Relaxed structures from a DFT study of amorphous Ti36W54N10; melt-quenched

They can include metastable forms, forms that only their symmetry keeps from distorting, and reference structures, such as a clean host or a free molecule. Many lattices were held, and may come from another functional. Learned potentials proposed many of the starting structures, and made any amorphous part.

A cell of the glass (14 N, 50 Ti and 76 W atoms), relaxed in PBEsol with its volume free:
140
Lattice="12.8179 0 0 0 12.8179 0 0 0 12.8179" pbc="T T T"
Ti 2.324 8.714 0.041
W 9.117 5.543 0.07
Ti 0.879 11.318 0.14
W 3.36 5.192 0.261
W 6.331 8.913 0.394
W 8.685 10.974 0.514
W 11.755 5.333 0.697
W 12.663 8.377 0.698
Ti 7.446 1.082 0.84
W 1.12 1.309 0.817
N 9.909 9.209 0.798
W 1.176 4.003 1.223
W 7.636 3.758 1.322
Ti 4.022 10.33 1.257
W 4.461 7.136 1.604
W 5.042 0.296 1.818
W 1.397 6.814 1.846
W 10.454 7.272 1.836
Ti 9.875 0.289 1.861
N 9.309 2.368 1.852
W 3.41 2.582 1.936
W 11.199 10.33 1.948
Ti 11.612 2.49 2.141
W 6.658 11.056 2.139
W 5.298 4.738 2.181
W 7.377 6.587 2.268
W 2.577 12.638 2.282
Ti 8.507 9.033 2.407
W 9.846 4.491 2.53
W 1.345 10.154 2.535
W 12.53 12.635 2.519
W 6.019 2.452 2.998
W 2.706 4.987 3.076
W 5.775 8.698 3.143
W 12.628 5.216 3.335
W 3.066 8.496 3.444
W 1.224 2.2 3.538
Ti 12.471 8.051 3.691
Ti 8.869 2.208 3.77
W 9.426 11.631 3.753
Ti 6.804 0.156 3.953
W 4.232 10.983 3.981
Ti 7.368 4.645 4.249
W 4.91 6.418 4.365
Ti 9.992 6.381 4.373
W 12.204 10.808 4.431
Ti 10.088 9.216 4.518
N 9.322 4.206 4.601
W 7.2 10.339 4.565
W 1.559 12.31 4.571
Ti 4.237 0.869 4.719
W 4.457 3.691 4.719
Ti 11.333 0.735 4.948
Ti 11.3 3.667 4.902
Ti 1.849 6.806 5.02
Ti 7.487 7.465 5.027
N 3.137 5.301 5.057
N 11.213 7.707 5.327
Ti 1.383 4.105 5.541
W 2.089 9.838 5.538
N 6.113 0.502 5.785
W 6.487 2.56 5.877
W 5.076 8.543 5.997
W 0.904 1.535 6.107
Ti 8.19 0.205 6.232
Ti 12.078 6.041 6.172
W 12.561 8.943 6.337
Ti 9.217 2.814 6.391
W 5.528 11.37 6.389
Ti 10.277 11.149 6.557
Ti 8.94 5.352 6.707
W 3.388 2.149 6.795
W 0.056 11.805 6.758
Ti 6.07 5.265 6.88
Ti 7.955 9.687 6.851
N 10.622 4.375 7.031
Ti 3.425 5.18 7.025
Ti 10.1 7.952 7.028
Ti 2.987 12.25 7.122
W 12.203 3.239 7.42
W 2.184 7.799 7.379
W 11.007 0.803 7.768
W 5.553 0.923 7.766
N 9.203 12.507 7.849
W 7.282 7.286 7.886
N 9.642 9.814 7.94
W 3.68 9.896 8.171
Ti 1.015 5.549 8.351
N 9.205 6.751 8.399
Ti 1.203 10.192 8.431
W 2.014 3.202 8.503
W 7.224 3.26 8.464
N 4.729 5.283 8.492
W 0.788 0.778 8.605
Ti 4.659 7.357 8.636
W 6.183 9.579 8.634
W 10.998 5.738 8.711
W 7.282 11.939 8.7
Ti 9.826 3.476 8.925
W 12.651 7.637 8.885
W 11.477 9.765 8.85
W 8.53 1.28 9.116
Ti 4.766 3.25 9.251
Ti 9.051 8.668 9.529
Ti 9.8 11.6 9.548
Ti 3.338 1.059 9.571
W 4.866 11.768 9.583
Ti 12.708 3.505 9.934
Ti 3.242 5.446 9.885
W 2.391 8.158 9.98
W 6.045 5.37 10.1
N 1.544 4.525 10.169
W 8.566 5.908 10.194
W 12.451 11.753 10.177
Ti 11.059 1.446 10.341
Ti 6.654 7.835 10.613
W 2.41 11.128 10.612
W 6.111 1.107 10.674
W 7.578 10.35 10.947
N 4.268 2.137 11.016
W 0.345 9.203 11.038
W 4.603 9.555 10.978
W 0.988 0.869 11.123
W 7.71 3.458 11.195
W 10.724 4.512 11.192
Ti 11.065 7.283 11.328
W 8.685 0.066 11.516
Ti 2.502 3.136 11.519
Ti 0.964 5.978 11.592
W 4.284 7.115 11.669
Ti 10.741 10.088 11.823
Ti 3.559 0.445 12.313
W 12.391 2.878 12.356
W 8.673 8.102 12.423
Ti 5.99 11.664 12.374
Ti 11.37 0.029 12.623
W 6.53 5.898 12.634
N 5.628 0.829 12.711
Ti 9.755 2.539 12.733
Ti 5.273 2.902 12.68

A cell of the glass (14 N, 50 Ti and 76 W atoms), relaxed in PBEsol with its volume free:
140
Lattice="12.8449 0 0 0 12.8449 0 0 0 12.8449" pbc="T T T"
N 0.072 12.725 0.176
W 10.393 2.176 0.252
Ti 0.927 5.126 0.382
W 5.678 9.941 0.425
Ti 0.024 10.693 0.416
W 8.055 3.601 0.706
W 10.088 7.246 0.711
W 3.522 5.281 0.85
Ti 12.473 7.895 0.821
Ti 5.122 12.655 0.796
W 5.388 2.71 0.907
W 1.925 12.565 1.247
W 3.832 8.258 1.327
W 2.678 2.487 1.445
W 7.592 1.026 1.515
Ti 8.05 8.993 1.488
W 5.903 5.749 1.58
W 11.751 0.327 1.773
W 12.289 3.252 1.824
W 10.063 4.782 1.966
Ti 1.695 9.914 1.988
W 9.385 12.058 2.047
W 1.688 7.05 2.147
Ti 10.803 9.818 2.17
W 4.204 10.831 2.46
W 9.777 2.173 2.817
W 12.319 5.814 2.842
W 8.068 6.419 2.774
N 8.732 10.187 2.903
W 6.828 11.268 2.891
W 5.708 8.343 2.955
W 5.307 1.048 3.085
W 0.881 1.366 3.059
W 4.634 3.679 3.083
W 7.344 3.344 3.215
Ti 1.756 4.226 3.331
W 3.911 6.261 3.302
W 10.329 7.513 3.521
Ti 12.619 11.421 3.603
W 0.15 8.39 3.845
N 1.33 10.188 3.977
Ti 2.547 11.987 4.075
Ti 2.932 8.915 4.153
W 7.908 0.412 4.27
Ti 7.721 8.841 4.383
W 10.842 0.373 4.499
W 3.17 2.026 4.532
Ti 11.967 3.119 4.52
Ti 9.604 4.815 4.489
W 6.453 5.5 4.539
Ti 9.536 10.814 4.605
N 1.14 2.633 4.699
W 1.907 6.344 4.89
W 5.055 10.18 5.048
N 9.508 8.662 5.164
Ti 6.141 2.353 5.265
Ti 4.047 4.57 5.441
Ti 4.806 7.361 5.421
Ti 5.006 0.029 5.542
W 9.281 2.274 5.476
Ti 12.017 6.047 5.52
Ti 0.888 0.75 5.705
W 11.428 8.885 5.728
N 3.007 0.445 5.788
Ti 1.014 10.352 5.945
W 7.189 11.234 5.971
Ti 8.931 6.88 6.1
Ti 1.356 3.846 6.282
W 11.559 11.581 6.391
W 7.713 3.935 6.576
Ti 0.864 7.721 6.727
W 11.458 1.337 6.882
W 10.922 4.144 6.89
W 6.426 8.752 6.931
Ti 2.94 11.727 6.992
N 3.176 3.829 7.077
Ti 9.305 9.63 7.071
Ti 9.152 12.591 7.059
N 4.794 7.425 7.377
W 6.287 5.862 7.498
Ti 3.506 9.028 7.47
Ti 5.043 3.343 7.644
W 2.919 1.484 7.695
Ti 3.302 6.026 7.683
N 1.477 9.341 7.745
W 5.359 11.392 7.862
Ti 11.166 7.226 8.201
W 12.333 9.84 8.156
Ti 0.71 12.751 8.328
W 12.825 2.725 8.427
W 8.963 5.184 8.422
W 0.484 5.588 8.391
Ti 9.567 2.297 8.468
Ti 6.903 0.772 8.571
W 8.24 7.693 8.632
N 3.647 10.655 8.679
W 7.225 10.141 8.86
N 8.949 0.379 9.015
W 2.517 3.856 8.993
W 5.412 7.698 9.302
Ti 1.395 7.914 9.341
Ti 11.007 12.303 9.334
W 7.027 3.428 9.36
Ti 1.855 10.421 9.465
W 11.15 4.668 9.621
N 0.04 11.309 9.585
Ti 9.964 9.339 9.671
W 3.413 12.522 9.675
W 4.729 5.01 9.821
Ti 4.666 2.125 10.053
W 1.73 1.714 10.212
W 7.169 6.061 10.32
Ti 8.602 11.632 10.305
Ti 4.501 9.709 10.364
W 11.498 2.103 10.723
W 2.42 6 10.748
W 0.496 4.093 10.82
W 9.772 6.788 10.773
N 10.459 10.916 10.813
Ti 8.938 1.242 10.943
Ti 12.284 9.842 10.915
W 8.974 3.93 11.032
W 12.484 6.777 11.002
W 5.78 11.955 10.997
Ti 0.77 12.388 11.179
Ti 7.461 8.808 11.333
W 6.522 1.426 11.803
W 2.991 3.587 11.817
W 6.036 4.315 11.885
Ti 5.008 7.194 11.9
W 3.375 0.896 12.095
W 1.968 8.138 12.164
N 4.004 8.952 12.205
Ti 10.877 12.333 12.192
W 11.159 4.749 12.424
Ti 9.923 9.71 12.407
Ti 3.128 10.845 12.409
W 0.524 1.932 12.739
W 7.978 6.138 12.807
W 7.64 11.603 12.831

A cell of the glass (14 N, 50 Ti and 76 W atoms), relaxed in PBEsol with its volume free:
140
Lattice="12.8372 0 0 0 12.8372 0 0 0 12.8372" pbc="T T T"
Ti 4.1 6.371 0.054
Ti 0.875 12.04 0.145
W 10.081 5.184 0.262
Ti 4.273 9.203 0.342
N 2.876 11.152 0.313
W 10.189 2.128 0.427
W 5.883 0.853 0.503
Ti 2.33 4.416 0.512
N 5.545 7.616 0.548
Ti 6.819 6.051 0.72
Ti 9.51 9.973 0.688
Ti 7.017 8.906 0.799
N 6.904 4.144 0.874
W 11.017 7.855 0.872
N 5.769 10.436 0.941
W 3.676 1.992 1.167
W 12.744 5.786 1.277
W 12.185 1.101 1.579
Ti 1.995 9.892 1.658
Ti 4.348 11.601 1.703
W 8.017 1.291 1.884
W 8.704 7.164 1.945
W 8.701 4.144 2.136
W 12.077 10.981 2.089
W 9.836 12.315 2.081
N 3.657 8.643 2.213
Ti 7.221 11.259 2.222
Ti 5.95 3.215 2.28
W 11.441 3.877 2.318
W 1.242 3.098 2.369
Ti 2.343 7.104 2.373
Ti 1.835 0.229 2.614
W 3.597 4.627 2.722
Ti 5.223 7.373 2.734
W 12.703 8.239 2.702
N 2.82 11.107 3.075
W 5.866 0.581 3.185
W 10.132 1.895 3.266
W 10.197 9.369 3.253
N 5.568 11.424 3.383
Ti 10.527 6.471 3.579
N 1.74 1.875 3.914
Ti 3.738 1.974 3.919
Ti 1.093 10.828 4.014
W 0.322 5.344 4.079
W 7.576 5.528 4.124
Ti 3.562 9.188 4.129
W 7.893 8.158 4.222
Ti 12.57 2.337 4.34
W 7.794 2.843 4.327
Ti 11.497 12.487 4.346
Ti 3.938 11.904 4.53
W 8.456 0.24 4.632
W 5.196 4.358 4.717
W 3.229 6.322 4.692
W 1.044 8.053 4.847
W 6.11 10.101 4.777
W 10.149 4.229 4.976
W 8.798 10.627 5.065
Ti 1.645 0.486 5.324
Ti 2.14 3.525 5.279
W 6.005 1.405 5.547
Ti 11.871 10.198 5.572
N 0.257 11.854 5.557
W 5.777 7.029 5.709
W 10.474 1.783 5.945
W 10.183 8.417 5.973
N 0.609 1.992 6.164
W 11.522 6.085 6.215
W 8.701 6.41 6.389
W 1.335 5.742 6.524
W 3.033 8.122 6.625
Ti 1.695 10.727 6.576
W 7.074 4.079 6.672
W 4.229 2.849 6.819
W 4.049 0.145 6.891
W 7.277 8.796 6.882
Ti 6.989 11.831 6.851
Ti 12.474 3.483 6.995
Ti 9.967 12.166 6.988
W 8.377 1.665 7.101
W 4.245 5.496 7.179
W 4.548 10.322 7.174
W 0.222 8.008 7.343
Ti 12.568 12.8 7.331
Ti 1.818 1.739 7.658
Ti 9.88 4.246 7.854
Ti 6.218 1.545 8.126
W 9.154 10.07 8.188
W 11.903 10.076 8.273
W 6.746 6.001 8.35
N 0.755 11.255 8.415
Ti 2.438 4.083 8.588
W 10.738 7.5 8.551
W 4.91 8.008 8.566
W 10.702 1.655 8.697
W 2.243 6.753 8.739
Ti 2.073 9.512 8.82
N 11.619 3.535 8.872
Ti 12.441 5.43 9.014
Ti 2.468 12.136 9.028
W 6.66 10.146 9.191
W 3.819 1.562 9.29
Ti 5.43 3.703 9.309
W 5.232 12.253 9.267
W 8.062 7.951 9.444
W 7.976 12.63 9.414
Ti 8.223 2.793 9.63
Ti 0.35 2.574 9.815
Ti 10.409 11.948 9.784
W 9.421 5.854 9.963
W 4.349 5.74 10.167
W 0.309 8.139 10.218
W 4.296 10.178 10.269
Ti 0.067 11.395 10.368
Ti 10.623 3.656 10.7
W 10.646 9.232 10.719
W 6.103 1.387 10.911
N 6.66 3.37 10.914
Ti 7.124 5.357 10.945
W 3.167 7.919 10.874
Ti 1.584 5.564 11.083
Ti 2.945 2.91 11.202
W 6.046 7.99 11.23
W 8.392 10.255 11.185
W 11.847 1.103 11.391
W 11.622 6.512 11.462
W 2.045 10.088 11.598
N 3.479 4.79 11.769
Ti 3.614 12.645 11.896
W 8.813 7.533 12.014
Ti 6.185 11.286 11.958
W 8.43 0.166 12.126
Ti 5.209 3.816 12.446
W 10.886 11.871 12.434
Ti 7.887 3.01 12.506
Ti 12.585 3.663 12.503
W 1.368 1.619 12.708
W 12.465 9.639 12.665
W 1.264 7.597 12.824
